Relaxed structures from a DFT study of interstitial Ag in InAl7N8 (Cm)

They can include metastable forms and reference structures, such as a clean host or a free molecule. Learned potentials proposed many of the starting structures, and made any amorphous part.

A periodic cell (AgAl28In4N32, charge +1), relaxed in r2SCAN:
65
Lattice="-5.0701 6.3149 5.4776 5.0701 6.3149 -5.4776 -5.1002 6.3149 -5.4806" pbc="T T T"
Al -0.074 11.073 -8.144
N -0.703 9.471 -7.405
Al -2.591 9.472 -7.257
Al -2.498 12.663 -7.273
N -0.583 12.653 -7.266
N 1.934 6.366 -5.461
In 0.041 9.472 -5.454
N 2.142 9.472 -5.459
In -5.047 12.689 -5.457
N -2.93 6.292 -5.447
Al 0.028 6.366 -5.441
Al -5.094 9.472 -5.422
N -3.146 9.472 -5.423
N -2.931 12.652 -5.448
N -0.65 7.791 -4.459
Al -2.521 7.888 -4.536
Al 2.577 7.906 -4.521
N -5.722 7.976 -4.488
N -5.722 10.968 -4.488
Al -2.521 11.057 -4.536
N -0.65 11.152 -4.459
Al -2.29 14.125 -4.503
Ag -4.165 15.796 -4.461
N -5.924 14.273 -4.407
N -5.925 17.301 -4.405
Al -5.068 7.878 -2.76
Al -5.067 11.067 -2.761
N -3.144 4.726 -2.72
N -3.182 7.858 -2.749
Al -0.009 7.889 -2.714
N 1.922 7.898 -2.703
N -3.182 11.086 -2.749
Al -0.009 11.055 -2.714
Al -5.14 14.186 -2.67
N -3.144 14.22 -2.72
Al 0.032 4.767 -2.632
N 1.916 4.767 -2.615
N -5.648 9.473 -2.053
Al -2.654 9.473 -1.987
N -0.692 6.338 -1.924
Al -7.544 9.472 -1.874
N -0.721 9.472 -1.884
N -0.691 12.606 -1.923
Al -2.465 3.158 -1.8
N -0.556 3.157 -1.793
Al -2.572 6.314 -1.814
Al -7.567 12.596 -1.794
N -5.652 12.607 -1.79
Al -2.571 12.631 -1.814
Al -1.052 9.47 -0.063
Al -5.043 6.264 0.038
N -3.137 6.263 0.017
N -7.477 9.47 -0.014
In -5.139 9.472 -0.029
N -2.923 9.471 -0.013
In -10.118 12.57 0.022
Al -2.493 4.723 0.957
Al -2.711 7.792 1.038
Al -7.356 11.135 0.974
Al -2.713 11.151 1.036
N -5.502 7.724 1.068
N -5.499 11.22 1.067
N -3.147 4.732 2.775
Al -5.038 7.862 2.846
N -3.153 7.862 2.863

A periodic cell (AgAl28In4N32, charge +3, atomic moments summing to 1.6 μB), relaxed in r2SCAN:
65
Lattice="-5.0701 6.3149 5.4776 5.0701 6.3149 -5.4776 -5.1002 6.3149 -5.4806" pbc="T T T"
In -0.005 12.578 -10.898
Al -0.981 11.12 -8.131
N -0.915 9.471 -7.361
N -0.697 12.689 -7.251
Al -2.609 15.787 -7.329
Al -2.88 9.47 -7.16
Al -2.616 12.807 -7.203
Al 0.002 6.397 -5.474
N 1.907 6.4 -5.496
In 0.062 9.472 -5.508
N 2.167 9.472 -5.476
Al 0.001 12.547 -5.474
N -2.97 6.266 -5.4
In -5.073 12.678 -5.422
N -2.97 12.677 -5.4
N -2.681 15.787 -5.4
Al -5.097 9.471 -5.328
N -3.19 9.471 -5.332
N -0.673 7.805 -4.486
Al -2.54 7.876 -4.508
Al 2.549 7.912 -4.515
N -5.756 7.967 -4.455
N -5.757 10.975 -4.455
Al -2.54 11.066 -4.508
N -0.674 11.138 -4.486
Al -2.263 14.149 -4.505
N -5.951 14.306 -4.472
N -5.951 17.266 -4.471
Ag -4.261 15.791 -3.634
N -2.8 4.65 -2.729
Al 0.054 4.806 -2.66
Al -5.114 7.873 -2.733
N -3.218 7.854 -2.722
Al -0.052 7.902 -2.741
N 1.851 7.926 -2.715
Al -0.053 11.041 -2.741
Al -5.114 11.069 -2.733
N -3.218 11.089 -2.722
Al -6.041 14.138 -2.654
N -2.809 14.296 -2.729
N 2.03 4.822 -2.648
N -5.78 9.471 -2.018
Al -2.64 9.472 -1.982
N -0.674 6.34 -1.92
N -0.714 9.471 -1.887
N -0.676 12.604 -1.92
N -0.301 3.156 -1.758
Al -2.581 6.296 -1.825
N -5.767 12.568 -1.773
Al -2.582 12.648 -1.826
Al -2.234 3.156 -1.738
Al -7.686 12.451 -1.726
In -5.13 9.469 -0.073
Al -0.96 9.472 -0.076
N -3.164 6.228 -0.018
N -2.932 9.47 -0.049
Al -2.813 7.802 0.906
Al -2.818 11.139 0.904
Al -2.522 4.716 0.963
N -5.444 7.739 1.023
Al -7.329 11.11 0.971
N -5.439 11.203 1.022
N -3.22 4.703 2.763
Al -5.015 7.821 2.817
N -3.041 7.805 2.83

A periodic cell (AgAl28In4N32, charge -1), relaxed in r2SCAN:
65
Lattice="-5.0701 6.3149 5.4776 5.0701 6.3149 -5.4776 -5.1002 6.3149 -5.4806" pbc="T T T"
Al -0.049 10.988 -8.223
N -0.719 9.455 -7.394
Al -2.615 9.452 -7.255
Al -2.481 12.623 -7.296
N -0.576 12.611 -7.347
Ag -4.119 15.145 -5.972
N 1.915 6.354 -5.47
In 0.039 9.44 -5.452
N 2.139 9.464 -5.48
N -2.787 12.571 -5.465
Al -0.099 12.552 -5.484
In -5.076 12.798 -5.451
In -5.065 18.788 -5.468
N -2.95 6.274 -5.438
Al 0.008 6.351 -5.429
Al -5.107 9.471 -5.445
N -3.159 9.452 -5.417
Al 2.585 7.891 -4.557
N -5.713 7.943 -4.54
Al -2.535 7.871 -4.529
N -5.724 10.985 -4.533
Al -2.504 11.016 -4.523
N -0.639 11.111 -4.466
Al -2.392 14.179 -4.509
N -0.663 7.772 -4.449
N -5.962 17.25 -4.394
N -6.255 14.087 -4.168
N -3.193 4.687 -2.768
Al -5.058 7.842 -2.809
Al -5.063 11.097 -2.802
N -3.2 11.085 -2.753
N -3.189 7.848 -2.749
Al -0.075 7.861 -2.666
N 1.967 7.894 -2.743
Al -0.031 11.048 -2.732
Al -5.151 14.197 -2.715
N -3.175 14.213 -2.73
Al -0.003 4.75 -2.626
N 1.884 4.744 -2.62
N -5.569 9.464 -2.12
Al -7.409 9.539 -1.976
N -0.805 9.52 -1.968
N -0.785 6.268 -1.944
Al -2.656 9.474 -1.944
N -0.736 12.584 -1.924
Al -2.519 3.151 -1.84
N -0.619 3.154 -1.799
Al -2.639 6.276 -1.827
Al -7.566 12.624 -1.796
N -5.649 12.595 -1.761
Al -2.608 12.621 -1.828
N -3.26 6.222 -0.028
N -2.96 9.447 0.012
In -5.155 9.484 -0.043
N -7.341 9.585 -0.025
Al -1.07 9.297 0.229
Al -2.505 4.753 0.904
Al -7.404 11.103 0.994
Al -2.73 11.136 1.028
N -5.525 7.721 1.065
Al -2.951 7.719 1.094
N -5.502 11.224 1.083
N -3.129 4.761 2.736
Al -5.134 7.856 2.872
N -3.294 7.859 2.961

A periodic cell (AgAl28In4N32, charge -1, atomic moments summing to 1.2 μB), relaxed in r2SCAN:
65
Lattice="-5.0701 6.3149 5.4776 5.0701 6.3149 -5.4776 -5.1002 6.3149 -5.4806" pbc="T T T"
N -1.104 11.151 -9.61
Al -0.041 11.05 -8.124
N -0.709 9.446 -7.4
Al -2.485 12.614 -7.289
N -0.574 12.658 -7.266
Al -2.624 9.445 -7.231
Ag -4.416 15.769 -6.023
Al -0.037 6.313 -5.471
N 1.864 6.361 -5.511
Al -5.089 9.445 -5.451
N 2.154 9.444 -5.485
Al -0.035 12.577 -5.472
In -5.037 12.9 -5.496
In -5.035 18.621 -5.493
N -3.144 9.446 -5.409
In 0.047 9.446 -5.428
N -2.887 12.623 -5.449
Al 2.626 7.846 -4.592
N -5.669 7.888 -4.576
N -5.669 11.002 -4.577
N -0.657 7.74 -4.519
Al -2.526 7.861 -4.529
Al -2.526 11.031 -4.53
N -0.658 11.152 -4.519
Al -2.381 14.165 -4.523
N -6.181 14.047 -4.132
N -3.179 4.69 -2.758
Al -5.048 7.834 -2.825
Al 0.001 7.827 -2.784
N 1.975 7.836 -2.784
Al -5.047 11.056 -2.826
Al 0.001 11.068 -2.783
N -3.181 14.201 -2.758
N -3.176 7.854 -2.736
N -3.176 11.04 -2.737
Al -0.046 4.729 -2.602
Al -5.114 14.156 -2.648
N 1.81 4.73 -2.542
N -0.71 9.447 -2.234
N -5.616 9.445 -2.138
N -0.744 6.31 -1.957
Al -7.463 9.444 -1.99
N -0.745 12.585 -1.956
Al -2.526 9.447 -1.915
Al -2.521 3.131 -1.843
N -0.631 3.132 -1.798
Al -2.603 6.293 -1.842
N -5.641 12.548 -1.79
Al -7.552 12.592 -1.811
Al -2.603 12.599 -1.841
In -5.149 9.449 -0.091
N -3.206 6.214 -0.034
N -7.443 9.443 -0.036
N -7.952 12.585 0.028
N -2.909 9.445 0.059
Al -1.129 9.441 0.734
Al -2.444 4.728 0.883
Al -7.452 11.039 0.953
N -5.504 7.728 1.066
Al -2.912 7.689 1.08
N -5.509 11.165 1.067
Al -2.901 11.202 1.079
N -3.093 4.741 2.691
N -3.261 7.845 2.938
Al -5.117 7.85 2.876

A periodic cell (AgAl28In4N32, atomic moments summing to 0.7 μB), relaxed in r2SCAN:
65
Lattice="-5.0701 6.3149 5.4776 5.0701 6.3149 -5.4776 -5.1002 6.3149 -5.4806" pbc="T T T"
Al -0.053 11.002 -8.212
N -0.722 9.459 -7.409
Al -2.611 9.453 -7.262
Al -2.488 12.621 -7.285
N -0.58 12.612 -7.306
Ag -4.149 15.068 -6.012
N 1.899 6.361 -5.477
In 0.026 9.448 -5.465
N 2.127 9.46 -5.484
N -2.88 12.6 -5.451
Al -0.045 12.558 -5.46
In -5.101 12.683 -5.46
In -5.064 18.828 -5.468
N -2.953 6.273 -5.444
Al -0.01 6.351 -5.45
Al -5.114 9.455 -5.441
N -3.166 9.453 -5.425
Al 2.575 7.89 -4.558
N -0.674 7.778 -4.463
Al -2.544 7.872 -4.534
N -5.725 7.952 -4.513
N -5.745 10.947 -4.501
Al -2.519 11.023 -4.528
N -0.652 11.119 -4.462
Al -2.364 14.163 -4.474
N -5.965 17.303 -4.388
N -6.081 14.198 -4.293
N -3.196 4.692 -2.753
Al -5.07 7.844 -2.782
Al -5.065 11.081 -2.779
N -3.196 11.077 -2.751
N -3.194 7.847 -2.747
Al -0.074 7.842 -2.708
N 1.956 7.883 -2.742
Al -0.032 11.048 -2.721
Al -5.13 14.212 -2.717
N -3.178 14.214 -2.733
Al -0.006 4.738 -2.642
N 1.877 4.746 -2.615
N -5.586 9.463 -2.073
N -0.77 6.269 -1.951
Al -7.427 9.523 -1.947
Al -2.678 9.464 -1.94
N -0.795 9.504 -1.906
N -0.726 12.591 -1.925
Al -2.512 3.147 -1.84
N -0.603 3.139 -1.804
Al -2.631 6.276 -1.829
Al -7.573 12.605 -1.795
N -5.66 12.607 -1.794
Al -2.604 12.624 -1.827
N -3.208 6.235 -0.005
N -7.419 9.537 0.03
In -5.16 9.467 -0.012
N -2.952 9.461 0.02
Al -1.068 9.441 0.15
Al -2.521 4.723 0.923
Al -7.435 11.095 1.001
Al -2.747 11.165 1.04
N -5.543 7.706 1.068
Al -2.816 7.745 1.058
N -5.532 11.22 1.067
N -3.142 4.739 2.752
Al -5.091 7.847 2.851
N -3.226 7.849 2.897

A periodic cell (AgAl28In4N32, charge +2, atomic moments summing to 0.8 μB), relaxed in r2SCAN:
65
Lattice="-5.0701 6.3149 5.4776 5.0701 6.3149 -5.4776 -5.1002 6.3149 -5.4806" pbc="T T T"
Al -0.093 11.09 -8.13
N -0.699 9.472 -7.412
Al -2.59 9.472 -7.262
Al -2.506 12.662 -7.275
N -0.59 12.661 -7.259
N -2.94 6.293 -5.452
N 1.934 6.366 -5.464
In 0.034 9.472 -5.452
N 2.136 9.472 -5.461
N -2.942 12.65 -5.451
In -5.057 12.666 -5.467
Al 0.03 6.369 -5.442
Al -5.095 9.472 -5.423
N -3.15 9.471 -5.431
N -0.658 7.787 -4.461
Al -2.528 7.895 -4.541
Al 2.573 7.907 -4.524
N -5.726 7.985 -4.475
N -5.727 10.959 -4.475
Al -2.528 11.05 -4.541
N -0.658 11.155 -4.461
Al -2.284 14.082 -4.487
N -5.888 14.276 -4.42
Ag -4.137 15.806 -4.354
N -5.9 17.302 -4.416
Al -5.073 7.873 -2.752
Al -5.073 11.071 -2.752
N -3.151 4.721 -2.731
N -3.185 7.867 -2.745
Al -0.013 7.882 -2.72
N 1.913 7.891 -2.708
N -3.186 11.076 -2.745
Al -0.013 11.062 -2.72
Al -5.153 14.172 -2.657
N -3.15 14.221 -2.729
Al 0.039 4.761 -2.634
N 1.925 4.767 -2.628
N -5.687 9.472 -2.022
Al -2.628 9.472 -1.99
N -0.696 6.329 -1.934
Al -7.58 9.471 -1.917
N -0.692 9.472 -1.872
N -0.694 12.614 -1.931
Al -2.457 3.155 -1.791
N -0.553 3.157 -1.797
Al -2.573 6.321 -1.814
Al -7.573 12.598 -1.8
N -5.658 12.6 -1.784
Al -2.573 12.624 -1.815
Al -1.03 9.474 -0.058
Al -5.043 6.262 0.039
N -3.136 6.265 0.014
N -7.5 9.467 -0.023
In -5.092 9.468 -0.022
N -2.907 9.471 -0.016
In -10.126 12.591 0.015
Al -2.498 4.721 0.954
Al -2.687 7.788 1.031
Al -7.345 11.179 0.988
Al -2.694 11.157 1.031
N -5.509 7.735 1.061
N -5.503 11.206 1.057
N -3.157 4.738 2.771
Al -5.031 7.867 2.843
N -3.144 7.863 2.847

A periodic cell (AgAl28In4N32, charge +5), relaxed in r2SCAN:
65
Lattice="-5.0701 6.3149 5.4776 5.0701 6.3149 -5.4776 -5.1002 6.3149 -5.4806" pbc="T T T"
In -0.008 12.601 -10.914
Al -0.978 11.153 -8.115
N -0.811 9.471 -7.408
Al -2.677 15.786 -7.323
Al -2.881 9.471 -7.179
N -0.69 12.704 -7.235
Al -2.613 12.819 -7.196
Al 0.008 6.386 -5.465
N 1.926 6.385 -5.483
In 0.075 9.47 -5.493
N 2.172 9.472 -5.465
Al 0.007 12.558 -5.465
N -2.978 6.271 -5.403
N -3.164 9.472 -5.359
In -5.078 12.657 -5.437
N -2.979 12.672 -5.403
N -2.76 15.787 -5.351
Al -5.085 9.471 -5.33
N -0.681 7.799 -4.503
Al -2.546 7.878 -4.516
Al 2.546 7.914 -4.504
Al -2.547 11.066 -4.516
N -0.681 11.144 -4.504
Al -2.259 14.135 -4.515
N -5.842 14.342 -4.452
N -5.841 17.23 -4.452
N -5.754 7.974 -4.446
N -5.754 10.969 -4.446
Ag -4.278 15.787 -3.612
Al -0.073 7.893 -2.761
Al -0.073 11.05 -2.761
N -2.85 4.612 -2.746
Al 0.07 4.796 -2.665
N 2.066 4.819 -2.656
Al -5.129 7.881 -2.722
N -3.232 7.861 -2.725
N 1.829 7.915 -2.71
Al -5.129 11.061 -2.722
N -3.232 11.082 -2.725
N -2.852 14.331 -2.746
Al -6.047 14.104 -2.637
N -5.839 9.471 -1.987
Al -2.636 9.472 -1.997
N -0.712 6.311 -1.935
N -0.714 9.472 -1.91
N -0.712 12.631 -1.934
N -0.295 3.157 -1.761
Al -2.626 6.307 -1.824
N -5.76 12.553 -1.757
Al -2.626 12.636 -1.824
Al -2.217 3.156 -1.713
Al -7.682 12.439 -1.718
In -5.101 9.47 -0.069
Al -0.937 9.472 -0.112
N -3.144 6.244 -0.006
N -2.894 9.472 -0.047
Al -2.807 7.817 0.907
Al -2.809 11.126 0.907
Al -2.525 4.715 0.974
N -5.448 7.75 1.027
Al -7.328 11.123 0.963
N -5.446 11.193 1.027
N -3.241 4.714 2.768
Al -5 7.832 2.812
N -3.004 7.81 2.822

A periodic cell (AgAl28In4N32, charge +4, atomic moments summing to 0.7 μB), relaxed in r2SCAN:
65
Lattice="-5.0701 6.3149 5.4776 5.0701 6.3149 -5.4776 -5.1002 6.3149 -5.4806" pbc="T T T"
In -0.009 12.593 -10.904
Al -0.987 11.117 -8.09
Al -2.619 15.786 -7.364
N -0.946 9.472 -7.325
N -0.693 12.696 -7.242
Al -2.614 12.814 -7.206
Al -2.886 9.471 -7.143
Al 0.003 6.389 -5.468
N 1.921 6.383 -5.49
In 0.058 9.471 -5.497
N 2.164 9.471 -5.478
Al 0.003 12.554 -5.468
N -2.977 6.266 -5.408
In -5.079 12.665 -5.427
N -2.978 12.677 -5.408
N -2.647 15.786 -5.44
Al -5.098 9.472 -5.319
N -3.2 9.471 -5.321
N -0.679 7.796 -4.49
Al -2.546 7.876 -4.511
Al 2.542 7.912 -4.515
N -5.765 7.965 -4.451
N -5.766 10.978 -4.451
Al -2.546 11.067 -4.511
N -0.679 11.147 -4.49
Al -2.261 14.146 -4.525
N -5.846 14.345 -4.435
N -5.845 17.227 -4.434
Ag -4.276 15.787 -3.598
N -2.855 4.607 -2.757
Al -0.065 7.893 -2.751
Al -0.065 11.05 -2.751
N -2.856 14.337 -2.757
Al 0.064 4.799 -2.665
N 2.041 4.823 -2.658
Al -5.115 7.872 -2.734
N -3.222 7.85 -2.721
N 1.838 7.918 -2.721
Al -5.115 11.071 -2.733
N -3.222 11.093 -2.722
Al -6.055 14.142 -2.612
N -5.786 9.471 -2.018
Al -2.637 9.472 -1.996
N -0.701 6.319 -1.927
N -0.712 9.471 -1.898
N -0.702 12.624 -1.927
N -0.297 3.156 -1.757
Al -2.611 6.291 -1.831
N -5.763 12.562 -1.764
Al -2.611 12.652 -1.832
Al -2.22 3.157 -1.727
Al -7.684 12.444 -1.728
In -5.1 9.471 -0.082
Al -0.939 9.472 -0.097
N -3.149 6.245 -0.013
N -2.893 9.472 -0.045
Al -2.802 7.815 0.913
Al -2.804 11.128 0.913
Al -2.529 4.716 0.962
N -5.447 7.75 1.022
Al -7.33 11.112 0.952
N -5.445 11.193 1.022
N -3.233 4.71 2.756
Al -5.006 7.829 2.812
N -3.029 7.804 2.82

A periodic cell (AgAl28In4N32, charge +3, atomic moments summing to 1.6 μB), relaxed in r2SCAN:
65
Lattice="-5.0701 6.3149 5.4776 5.0701 6.3149 -5.4776 -5.1002 6.3149 -5.4806" pbc="T T T"
Al -0.081 11.098 -8.053
N -0.672 9.443 -7.389
Al -2.569 9.44 -7.23
Al -2.484 12.641 -7.247
N -0.568 12.654 -7.216
N -2.916 6.268 -5.425
Al 0.06 6.323 -5.401
N 1.979 6.324 -5.433
Al -5.06 9.442 -5.393
N -3.12 9.441 -5.405
In 0.06 9.441 -5.419
N 2.162 9.441 -5.43
In -5.018 12.609 -5.449
N -2.917 12.615 -5.425
Al -2.498 7.865 -4.514
Al 2.595 7.879 -4.485
Al -2.496 11.017 -4.516
Al -2.26 14.055 -4.476
N -0.628 7.752 -4.443
N -5.703 7.955 -4.441
N -5.701 10.928 -4.439
N -0.626 11.131 -4.442
N -5.816 14.251 -4.397
N -5.814 17.26 -4.396
Ag -4.184 15.754 -4.123
N -3.133 4.679 -2.709
N -3.165 7.84 -2.72
Al 0.015 7.844 -2.704
Al -5.054 7.861 -2.714
N 1.932 7.86 -2.676
Al -5.051 11.022 -2.713
N -3.162 11.046 -2.722
Al 0.017 11.037 -2.703
N -3.134 14.201 -2.71
Al 0.072 4.725 -2.614
N 1.968 4.735 -2.61
Al -5.16 14.101 -2.575
N -5.688 9.442 -1.973
Al -2.598 9.443 -1.974
N -0.669 6.291 -1.909
Al -7.582 9.441 -1.868
N -0.658 9.441 -1.867
N -0.669 12.591 -1.911
N -0.514 3.127 -1.764
Al -2.543 6.306 -1.791
Al -7.554 12.556 -1.769
Al -2.541 12.575 -1.787
Al -2.409 3.126 -1.743
N -5.637 12.544 -1.737
Al -0.973 9.443 -0.075
N -3.091 6.244 0.041
N -7.581 9.442 0.043
In -5.058 9.442 0.002
N -2.852 9.441 0.01
In -10.088 12.585 0.028
Al -5.01 6.244 0.074
Al -2.473 4.689 0.99
Al -7.332 11.143 1.001
N -5.488 7.72 1.083
Al -2.667 7.78 1.052
Al -2.663 11.102 1.054
N -5.491 11.163 1.085
N -3.135 4.709 2.799
Al -4.999 7.843 2.862
N -3.104 7.831 2.867

A periodic cell (AgAl28In4N32, charge +2, atomic moments summing to 0.8 μB), relaxed in r2SCAN:
65
Lattice="-5.0701 6.3149 5.4776 5.0701 6.3149 -5.4776 -5.1002 6.3149 -5.4806" pbc="T T T"
Al -0.048 11.072 -8.216
N -0.744 9.506 -7.445
Al -2.649 9.576 -7.411
N -0.581 12.646 -7.285
Al -2.498 12.66 -7.333
Al -2.589 15.793 -7.323
N -3.469 9.995 -5.743
In -5.035 6.379 -5.478
In 0.01 9.499 -5.488
N 2.104 9.506 -5.475
N -3.013 12.708 -5.521
N -3.233 15.69 -5.513
Al -0.108 12.657 -5.403
Ag -2.476 8.49 -4.877
Al 2.558 7.91 -4.543
N -5.728 8.064 -4.48
N -5.843 11.02 -4.453
Al -2.592 11.179 -4.527
N -0.711 11.163 -4.45
Al -2.571 14.216 -4.521
N -5.8 14.332 -4.476
N -5.718 17.289 -4.489
N -0.471 7.687 -4.413
Al -1.823 6.535 -3.735
N 1.886 4.838 -2.812
Al 0 4.729 -2.713
N -3.17 4.781 -2.744
Al -5.066 7.925 -2.736
N 1.956 7.901 -2.73
Al 0.096 7.955 -2.651
N -3.201 11.04 -2.732
Al -5.115 11.057 -2.743
Al -0.031 11.089 -2.701
Al -5.126 14.244 -2.74
N -3.216 14.242 -2.73
N -3.142 7.811 -2.623
N -0.819 6.338 -2.03
N -5.774 9.493 -1.955
N -0.655 3.179 -1.865
Al -2.586 12.645 -1.855
N -0.706 12.652 -1.948
Al -2.534 3.161 -1.847
Al -2.508 9.457 -1.837
N -0.595 9.486 -1.82
Al -7.574 12.637 -1.791
N -5.66 12.651 -1.825
Al -2.767 6.29 -1.574
Al -4.979 12.608 -0.064
Al -0.187 3.267 -0.011
In -0.02 6.342 -0.016
In -5.08 9.504 0.006
N -2.978 9.497 0.014
Al -0.081 9.473 0.021
N -3.096 12.645 -0.017
N -7.99 12.522 0.071
N -3.244 6.327 0.173
Al -7.751 10.831 0.868
Al -2.491 11.087 0.901
Al -2.591 4.756 1.029
N -5.772 7.83 1.024
Al -2.571 7.927 1.006
N -5.844 11.248 1.041
N -3.193 4.761 2.82
Al -5.108 7.897 2.766
N -3.188 7.909 2.819

A periodic cell (AgAl28In4N32, charge +2, atomic moments summing to 0.8 μB), relaxed in r2SCAN:
65
Lattice="-5.0701 6.3149 5.4776 5.0701 6.3149 -5.4776 -5.1002 6.3149 -5.4806" pbc="T T T"
Al -0.059 11.032 -8.175
N -0.742 9.465 -7.4
Al -2.624 9.406 -7.297
Al -2.535 12.607 -7.255
N -0.631 12.624 -7.271
Al -2.602 15.829 -7.303
N -3.262 9.312 -5.513
N 2.073 9.432 -5.452
In -5.112 12.615 -5.46
Al -0.02 12.606 -5.478
N -3.249 15.893 -5.52
In -0.036 9.449 -5.443
N -2.966 12.602 -5.356
Al -0.175 6.281 -5.294
N 1.721 6.256 -4.88
Al -2.706 10.811 -4.689
Al -2.662 14.389 -4.71
Al -2.613 7.839 -4.489
N -5.756 10.915 -4.46
N -5.778 14.315 -4.481
N -0.745 7.808 -4.395
N -5.804 7.971 -4.429
N -0.782 11.197 -4.407
N -5.8 17.247 -4.432
Al 2.503 7.912 -4.349
Al -1.879 12.542 -3.386
N -3.148 11.011 -2.868
N -3.203 14.347 -2.933
N -3.233 4.741 -2.692
Al -0.05 4.737 -2.666
Al -5.118 7.903 -2.697
N -3.22 7.909 -2.686
Al -0.055 7.869 -2.661
Al -5.072 11.038 -2.721
Al 0.067 10.97 -2.682
Al -5.137 14.24 -2.748
N 1.865 4.698 -2.573
N 1.866 7.896 -2.57
N -0.601 12.619 -2.032
Al -2.528 3.189 -1.851
N -0.739 6.302 -1.921
N -5.788 9.479 -1.93
N -0.627 3.135 -1.795
Al -2.628 6.319 -1.813
Al -2.527 9.499 -1.834
N -0.619 9.472 -1.792
Al -7.597 12.621 -1.819
N -5.638 12.631 -1.769
Ag -2.977 13.032 -1.307
Al -0.105 3.101 0.042
N -3.179 6.298 0.035
In -5.103 9.456 0.036
N -3.005 9.474 0.024
Al -0.091 9.491 0.038
N -8.096 12.613 0.002
In -0.061 12.609 0.003
Al -2.526 4.725 0.94
Al -2.542 7.878 0.933
Al -7.693 11.066 0.982
N -5.853 7.692 1.07
Al -2.568 10.971 1.107
N -5.832 11.086 1.086
N -3.14 4.743 2.736
N -3.15 7.862 2.735
Al -5.021 7.938 2.787

A periodic cell (AgAl28In4N32, charge +1), relaxed in r2SCAN:
65
Lattice="-5.0701 6.3149 5.4776 5.0701 6.3149 -5.4776 -5.1002 6.3149 -5.4806" pbc="T T T"
Al 0.01 11.047 -8.256
N -0.532 9.443 -7.535
Al 2.393 9.436 -7.435
Al -2.379 9.492 -7.419
Al -2.502 12.581 -7.301
N -0.591 12.599 -7.326
Al -2.609 15.759 -7.292
Ag -4.222 8.725 -6.022
N -2.954 6.316 -5.461
In -0.094 9.441 -5.488
N 2.119 9.456 -5.469
In -5.064 12.531 -5.486
N -2.954 12.568 -5.473
Al -5.116 15.74 -5.456
N -3.169 15.76 -5.454
N -2.423 9.468 -5.437
Al -2.556 14.173 -4.564
Al 2.345 7.743 -4.466
Al -2.337 7.819 -4.462
Al -2.392 11.065 -4.5
N -5.738 14.258 -4.511
N -5.761 17.208 -4.489
N -0.469 7.682 -4.427
N -5.932 7.926 -4.438
N -5.968 11.019 -4.394
N -0.492 11.202 -4.438
N -3.183 4.735 -2.764
Al -5.11 7.89 -2.756
N -3.174 7.882 -2.753
N -3.186 11 -2.762
Al -5.075 14.146 -2.783
N -3.193 14.145 -2.767
Al -0.031 4.715 -2.736
N 1.917 4.709 -2.732
Al 0.01 7.828 -2.657
Al -5.118 11.004 -2.744
Al -0.01 11.041 -2.668
N 1.894 7.832 -2.644
N -5.795 9.443 -1.982
N -0.73 12.607 -1.957
N -0.762 3.136 -1.88
N -0.715 6.262 -1.946
Al -2.507 9.442 -1.856
Al -2.612 12.583 -1.851
Al -2.599 6.297 -1.841
N -0.592 9.436 -1.824
Al -7.563 12.614 -1.818
N -5.655 12.6 -1.82
Al -5.096 6.334 -0.015
N -3.186 6.353 -0.019
In -5.057 9.443 -0.035
N -2.955 9.443 -0.026
Al -5.077 12.545 0.009
N -3.163 12.541 -0.013
In -0.011 12.569 0.006
Al -1.104 3.214 0.116
Al -2.508 7.88 0.905
Al -7.603 11.024 0.925
Al -2.533 11 0.923
Al -2.759 4.865 1.036
N -5.759 7.77 0.96
N -5.734 11.109 0.995
Al -5.137 7.825 2.682
N -3.142 7.867 2.731
N -3.2 4.743 2.85

A periodic cell (AgAl28In4N32, charge +2, atomic moments summing to 0.8 μB), relaxed in r2SCAN:
65
Lattice="-5.0701 6.3149 5.4776 5.0701 6.3149 -5.4776 -5.1002 6.3149 -5.4806" pbc="T T T"
Al -0.033 11.04 -8.213
N -0.712 9.48 -7.461
Al -2.593 9.483 -7.29
Al -2.476 12.642 -7.292
N -0.571 12.637 -7.289
Ag -4.171 14.906 -6.016
Al -0.017 6.37 -5.492
N 1.895 6.384 -5.478
N -3.16 9.489 -5.452
In 0.014 9.484 -5.513
N 2.116 9.479 -5.491
Al 0.014 12.588 -5.464
N -2.953 12.676 -5.454
Al -5.106 9.45 -5.444
Al -2.548 7.903 -4.562
Al 2.567 7.92 -4.563
N -0.682 7.804 -4.519
N -5.735 7.98 -4.489
N -5.766 10.897 -4.453
Al -2.521 11.058 -4.544
N -0.653 11.157 -4.479
N -5.865 14.282 -4.458
Al -2.31 14.139 -4.417
N -5.914 17.357 -4.406
Al -5.062 7.866 -2.768
N -3.176 7.877 -2.757
Al -0.064 7.861 -2.805
Al -5.046 11.084 -2.756
N -3.169 11.085 -2.752
N -3.176 4.724 -2.746
Al 0.007 4.754 -2.665
N 1.927 7.914 -2.721
Al -0.02 11.077 -2.734
Al -5.09 14.243 -2.747
N -3.158 14.241 -2.738
N 1.889 4.78 -2.638
N -0.715 6.323 -1.959
Al -7.447 9.544 -1.971
N -5.608 9.478 -2.02
Al -2.644 9.477 -1.955
N -0.716 9.492 -1.866
N -0.705 12.626 -1.947
Al -2.492 3.169 -1.837
N -0.574 3.16 -1.814
Al -2.602 6.311 -1.841
Al -7.558 12.627 -1.82
N -5.647 12.637 -1.844
Al -2.587 12.649 -1.827
In -0.03 6.216 0.014
N -3.138 6.273 0
In -5.098 9.483 0.001
N -2.917 9.497 0.012
In -10.128 12.592 -0.008
N -8.022 12.616 0.004
N -7.503 9.525 0.051
Al -1.055 9.572 0.082
Al -2.536 4.718 0.934
N -5.53 7.737 1.049
Al -2.674 7.789 1.011
Al -7.468 11.147 1.008
N -5.584 11.224 1.039
Al -2.702 11.216 1.04
N -3.151 4.754 2.759
Al -5.037 7.874 2.827
N -3.151 7.874 2.822
